Relaxed surfaces of NbFe2 (Fd-3m)

Miller indices refer to the conventional cell with roughly a = 6.9 Å. A slab's termination, or an adsorbate's site, needn't be the most stable one. Unless it was free, the lattice is the bulk crystal's, which may come from another functional.

A (111) slab (12 Fe and 6 Nb atoms, net moment 27.9 μB), relaxed in r2SCAN+rVV10 with the first 6 atoms held:
18
Lattice="4.8588 0 0 -2.4294 4.2079 0 0 0 25.1939" pbc="T T F"
Fe 0 1.403 11.357
Fe 2.429 1.403 11.357
Fe 1.215 3.507 11.357
Nb -1.215 3.507 12.845
Fe 3.644 0.701 13.341
Nb 1.215 2.104 13.837
Fe 1.215 0.686 7.434
Fe -0.013 2.813 7.434
Fe 2.442 2.813 7.434
Nb 3.644 0.701 8.814
Fe 1.215 2.104 9.381
Nb -1.215 3.507 9.882
Fe -1.215 2.112 15.316
Fe -2.422 4.204 15.316
Fe -0.007 4.204 15.316
Nb 1.215 2.104 16.731
Fe -1.215 3.507 17.396
Nb 3.644 0.701 17.589

A (110) slab (20 Fe and 10 Nb atoms, net moment 46.9 μB), relaxed in r2SCAN+rVV10 with the first 12 atoms held:
30
Lattice="4.8588 0 0 0 6.8714 0 0 0 25.7124" pbc="T T F"
Nb 1.215 0.859 11.034
Fe 0 3.436 11.034
Fe 2.429 3.436 11.034
Nb 3.644 6.012 11.034
Fe 3.644 1.718 12.249
Fe 1.215 5.154 12.249
Fe 0 0 13.464
Fe 2.429 0 13.464
Nb 1.215 2.577 13.464
Nb 3.644 4.295 13.464
Fe 3.644 1.718 14.678
Fe 1.215 5.154 14.678
Fe 3.644 2.005 7.425
Fe 1.215 4.867 7.425
Fe 0 0 8.53
Fe 2.429 0 8.53
Nb 1.215 2.521 8.679
Nb 3.644 4.351 8.679
Fe 3.644 1.701 9.793
Fe 1.215 5.171 9.793
Nb 1.215 0.868 15.91
Fe 0 3.436 15.871
Fe 2.429 3.436 15.871
Nb 3.644 6.003 15.91
Fe 3.644 1.738 17.15
Fe 1.215 5.133 17.15
Nb 1.215 2.559 18.172
Nb 3.644 4.312 18.172
Fe 0 0 18.302
Fe 2.429 0 18.302

A (311) slab (40 Fe and 20 Nb atoms, net moment 91.6 μB), relaxed in r2SCAN+rVV10:
60
Lattice="4.8588 0 0 0 16.1149 0 0 0 25.139" pbc="T T F"
Fe 3.644 3.339 7.44
Fe 1.215 13.434 8.333
Nb 3.644 15.017 8.339
Fe 2.458 1.467 8.403
Fe 4.831 1.467 8.403
Fe 3.644 5.483 8.384
Nb 1.215 7.014 8.357
Fe 0.023 9.563 8.421
Fe 2.407 9.563 8.421
Nb 1.215 4.004 8.687
Nb 3.644 12.083 8.831
Fe 3.644 7.697 9.402
Fe 1.215 15.72 9.377
Nb 3.644 3.262 10.255
Nb 1.215 11.332 10.296
Fe 1.215 1.814 10.464
Fe 2.437 5.851 10.487
Fe 4.851 5.851 10.487
Fe 3.644 9.862 10.5
Fe 0.011 13.896 10.495
Fe 2.418 13.896 10.495
Nb 3.644 0.35 10.783
Nb 1.215 8.424 10.819
Fe 1.215 4.024 11.499
Fe 3.644 12.078 11.539
Nb 3.644 7.688 12.313
Nb 1.215 15.743 12.283
Fe 2.431 2.197 12.55
Fe 4.858 2.197 12.55
Fe 1.215 6.226 12.57
Fe 2.431 10.256 12.589
Fe 4.858 10.256 12.589
Fe 3.644 14.284 12.57
Nb 3.644 4.764 12.826
Nb 1.215 12.824 12.856
Fe 3.644 0.375 13.6
Fe 1.215 8.429 13.64
Nb 1.215 4.029 14.32
Nb 3.644 12.103 14.356
Fe 3.644 2.59 14.639
Fe 0.011 14.671 14.644
Fe 2.418 14.671 14.644
Fe 2.437 6.602 14.652
Fe 4.851 6.602 14.652
Fe 1.215 10.639 14.675
Nb 1.215 1.121 14.843
Nb 3.644 9.19 14.884
Fe 3.644 4.756 15.737
Fe 1.215 12.848 15.762
Nb 3.644 0.369 16.308
Nb 1.215 8.448 16.452
Fe 0.023 2.889 16.718
Fe 2.407 2.889 16.718
Fe 2.458 10.985 16.736
Fe 4.831 10.985 16.736
Nb 1.215 5.439 16.782
Fe 3.644 6.969 16.755
Nb 3.644 13.551 16.8
Fe 1.215 15.134 16.806
Fe 3.644 9.114 17.699

A (100) slab (12 Fe and 6 Nb atoms, net moment 27 μB), relaxed in r2SCAN+rVV10 with the first 6 atoms held:
18
Lattice="4.8588 0 0 0 4.8588 0 0 0 24.2282" pbc="T T F"
Fe 1.215 1.215 10.826
Fe 1.215 3.644 10.826
Nb 3.644 0 11.685
Fe 0 2.429 12.544
Fe 2.429 2.429 12.544
Nb 1.215 0 13.402
Fe 3.644 1.264 7.42
Fe 3.644 3.595 7.42
Nb 1.215 2.429 8.313
Fe 0.004 0 9.064
Fe 2.425 0 9.064
Nb 3.644 2.429 10.027
Fe 3.644 1.203 14.239
Fe 3.644 3.655 14.239
Nb 1.215 2.429 15.124
Fe 0.023 0 15.979
Fe 2.407 0 15.979
Nb 3.644 2.429 16.528

A (331) slab (56 Fe and 28 Nb atoms, net moment 123.7 μB), relaxed in r2SCAN+rVV10:
84
Lattice="4.8588 0 0 0 21.1791 0 0 0 25.8149" pbc="T T F"
Fe 3.644 2.216 7.516
Nb 3.644 6.939 7.872
Nb 1.215 17.586 7.866
Fe 1.215 20.604 8.142
Fe 2.431 4.455 8.193
Fe 4.857 4.455 8.193
Fe 3.644 9.943 8.163
Fe 2.438 15.061 8.19
Fe 4.85 15.061 8.19
Nb 1.215 2.04 8.85
Nb 3.644 12.553 8.877
Fe 3.644 17.031 8.933
Fe 1.215 6.394 8.958
Nb 3.644 0.225 9.241
Nb 1.215 10.784 9.237
Fe 0.01 8.378 9.72
Fe 2.419 8.378 9.72
Fe 1.215 13.589 9.658
Fe 2.44 18.991 9.698
Fe 4.848 18.991 9.698
Fe 3.644 3.068 9.762
Nb 1.215 16.405 10.347
Nb 3.644 5.84 10.406
Fe 3.644 10.296 10.544
Fe 1.215 20.91 10.531
Nb 3.644 14.793 10.73
Nb 1.215 4.226 10.791
Fe 0.003 1.682 11.343
Fe 2.426 1.682 11.343
Fe 1.215 6.993 11.342
Fe 2.434 12.258 11.32
Fe 4.855 12.258 11.32
Fe 3.644 17.578 11.296
Nb 1.215 9.765 11.934
Nb 3.644 20.348 11.935
Fe 1.215 14.193 12.103
Fe 3.644 3.616 12.152
Nb 3.644 8.075 12.311
Nb 1.215 18.654 12.26
Fe 1.215 0.279 12.907
Fe 2.431 5.578 12.938
Fe 4.858 5.578 12.938
Fe 3.644 10.868 12.907
Fe 2.431 16.158 12.876
Fe 4.858 16.158 12.876
Nb 3.644 13.661 13.504
Nb 1.215 3.082 13.554
Fe 1.215 7.543 13.712
Fe 3.644 18.121 13.663
Nb 3.644 1.388 13.88
Nb 1.215 11.971 13.881
Fe 3.644 4.158 14.519
Fe 2.434 9.479 14.495
Fe 4.855 9.479 14.495
Fe 1.215 14.744 14.473
Fe 0.003 20.054 14.472
Fe 2.426 20.054 14.472
Nb 1.215 17.51 15.024
Nb 3.644 6.944 15.085
Fe 1.215 0.826 15.284
Fe 3.644 11.441 15.271
Nb 3.644 15.896 15.409
Nb 1.215 5.332 15.468
Fe 2.44 2.745 16.117
Fe 4.848 2.745 16.117
Fe 0.01 13.359 16.095
Fe 2.419 13.359 16.095
Fe 3.644 18.668 16.053
Fe 1.215 8.147 16.157
Nb 3.644 0.332 16.574
Nb 1.215 10.952 16.578
Fe 3.644 4.705 16.882
Nb 3.644 9.183 16.938
Fe 1.215 15.343 16.857
Nb 1.215 19.696 16.964
Fe 2.438 6.675 17.625
Fe 4.85 6.675 17.625
Fe 2.431 17.282 17.622
Fe 4.857 17.282 17.622
Fe 1.215 1.132 17.673
Fe 3.644 11.794 17.652
Nb 1.215 4.151 17.949
Nb 3.644 14.797 17.943
Fe 3.644 19.52 18.299

A (211) slab (64 Fe and 32 Nb atoms, net moment 147.8 μB), relaxed in r2SCAN+rVV10:
96
Lattice="4.8588 0 0 0 23.8033 0 0 0 26.001" pbc="T T F"
Fe 2.446 2.126 7.503
Fe 4.842 2.126 7.503
Fe 3.644 5.895 8.012
Fe 3.644 17.787 8.029
Fe 1.215 23.783 8.04
Fe 1.215 11.956 8.129
Nb 1.215 4.479 8.286
Nb 1.215 7.448 8.277
Nb 1.215 16.422 8.299
Nb 1.215 19.288 8.288
Fe 0.027 9.938 8.77
Fe 2.402 9.938 8.77
Fe 0.032 21.794 8.779
Fe 2.397 21.794 8.779
Nb 3.644 0.409 9.365
Fe 3.644 7.939 9.425
Fe 1.215 13.915 9.39
Fe 1.215 1.936 9.501
Nb 3.644 3.453 9.549
Nb 3.644 12.399 9.465
Fe 3.644 19.821 9.459
Nb 3.644 15.417 9.58
Fe 2.439 5.956 10.217
Fe 4.849 5.956 10.217
Fe 2.44 17.86 10.247
Fe 4.848 17.86 10.247
Fe 1.215 3.964 10.92
Nb 1.215 8.429 10.942
Fe 3.644 9.917 10.865
Nb 1.215 11.387 10.875
Fe 1.215 15.873 10.902
Fe 3.644 21.796 10.886
Nb 1.215 23.273 10.888
Nb 1.215 20.318 10.962
Fe 0.004 13.876 11.549
Fe 2.426 13.876 11.549
Fe 0.001 1.958 11.582
Fe 2.429 1.958 11.582
Fe 3.644 11.899 12.248
Nb 3.644 4.465 12.305
Fe 1.215 5.965 12.324
Nb 3.644 7.452 12.287
Nb 3.644 16.37 12.322
Nb 3.644 19.344 12.324
Fe 3.644 23.785 12.263
Fe 1.215 17.86 12.351
Fe 0 9.923 12.991
Fe 2.429 9.923 12.991
Fe 0 21.815 13.01
Fe 2.43 21.815 13.01
Fe 3.644 13.878 13.65
Nb 1.215 0.483 13.713
Fe 3.644 1.969 13.677
Nb 1.215 3.47 13.696
Fe 1.215 7.953 13.738
Nb 1.215 12.394 13.677
Nb 1.215 15.368 13.679
Fe 1.215 19.839 13.753
Fe 2.43 5.977 14.419
Fe 4.858 5.977 14.419
Fe 2.433 17.862 14.452
Fe 4.855 17.862 14.452
Nb 3.644 11.42 15.039
Fe 3.644 3.971 15.081
Nb 3.644 8.465 15.113
Fe 1.215 9.942 15.115
Fe 3.644 15.865 15.099
Nb 3.644 20.35 15.126
Fe 1.215 21.821 15.136
Nb 3.644 23.308 15.059
Fe 0.01 1.978 15.784
Fe 2.419 1.978 15.784
Fe 0.011 13.878 15.754
Fe 2.419 13.878 15.754
Nb 1.215 16.321 16.421
Nb 1.215 4.481 16.452
Fe 3.644 5.999 16.5
Fe 1.215 11.916 16.542
Nb 1.215 19.339 16.536
Nb 1.215 7.526 16.636
Fe 3.644 17.822 16.611
Fe 1.215 23.799 16.576
Fe 2.462 9.944 17.222
Fe 4.826 9.944 17.222
Fe 2.457 21.799 17.231
Fe 4.831 21.799 17.231
Nb 3.644 0.487 17.724
Nb 3.644 3.456 17.715
Nb 3.644 12.45 17.713
Nb 3.644 15.316 17.702
Fe 3.644 19.782 17.872
Fe 1.215 2.04 17.989
Fe 3.644 7.955 17.961
Fe 1.215 13.95 17.972
Fe 0.016 5.809 18.498
Fe 2.413 5.809 18.498

A (210) slab (56 Fe and 28 Nb atoms, net moment 127.5 μB), relaxed in r2SCAN+rVV10:
84
Lattice="8.4157 0 0 -2.8052 12.5454 0 0 0 25.5355" pbc="T T F"
Fe 7.762 0.308 7.446
Fe 3.377 0 7.458
Nb 2.891 11.032 7.973
Fe 5.598 1.217 8.14
Nb -0.243 4.525 8.056
Fe 5.671 10.715 8.116
Fe 0.047 7.451 8.206
Fe 2.695 4.655 8.26
Nb 5.52 3.999 8.657
Nb 0.012 10.237 8.676
Fe 3.462 2.176 8.865
Fe 7.653 2.166 8.92
Fe 2.123 8.433 8.876
Fe 6.311 8.437 8.896
Nb 1.375 0.356 9.304
Nb 4.251 6.603 9.427
Fe 6.992 6.266 9.616
Fe 4.215 9.402 9.637
Fe 1.379 3.122 9.666
Fe 1.386 12.54 9.685
Nb 1.377 5.993 10.099
Nb 4.196 12.26 10.135
Fe 3.476 4.06 10.436
Fe -2.117 10.349 10.431
Fe -0.718 4.064 10.498
Fe 2.104 10.332 10.476
Nb 5.592 2.204 10.865
Nb -0.034 8.452 10.892
Fe -0.004 1.886 11.238
Fe 5.6 5.02 11.234
Fe 2.806 8.164 11.223
Fe -0.003 11.285 11.222
Nb 2.8 1.554 11.619
Nb 5.626 7.851 11.64
Fe -0.712 5.955 12
Fe 3.499 5.959 11.99
Fe -2.105 12.237 11.99
Fe 2.097 12.227 12.008
Nb 1.397 4.077 12.372
Nb 4.211 10.35 12.383
Fe 7.015 0.632 12.78
Fe 4.208 3.764 12.768
Fe 1.401 6.895 12.755
Fe -1.403 10.036 12.768
Nb 7.019 3.451 13.163
Nb 1.4 9.723 13.153
Fe 0.712 1.572 13.536
Fe 4.917 1.569 13.545
Fe -0.7 7.835 13.545
Fe 3.514 7.845 13.527
Nb 5.616 5.974 13.916
Nb -0.015 12.222 13.895
Fe 2.816 2.507 14.301
Fe 0.004 5.641 14.297
Fe 5.613 8.788 14.313
Fe 2.805 11.908 14.312
Nb 5.644 11.621 14.643
Nb 2.824 5.323 14.67
Fe 0.718 3.463 15.037
Fe 4.94 3.467 15.099
Fe -0.688 9.724 15.104
Fe 3.506 9.741 15.06
Nb 7.039 1.534 15.436
Nb 1.414 7.812 15.4
Fe 1.424 1.261 15.92
Fe 7.037 4.405 15.87
Fe 4.224 7.533 15.85
Fe 1.395 10.67 15.899
Nb 4.165 0.924 16.108
Nb -1.375 7.171 16.232
Fe 0.763 5.361 16.615
Fe -0.7 11.635 16.64
Fe 4.954 5.352 16.67
Fe 3.488 11.64 16.659
Nb 2.896 3.528 16.879
Nb 5.599 9.836 16.86
Fe 8.368 0.076 17.33
Fe 5.721 2.872 17.276
Fe 2.818 6.311 17.396
Fe -0.06 9.358 17.419
Nb 0.243 3.003 17.479
Nb 2.72 9.041 17.562
Fe 0.654 7.219 18.089
Fe 5.039 7.527 18.077
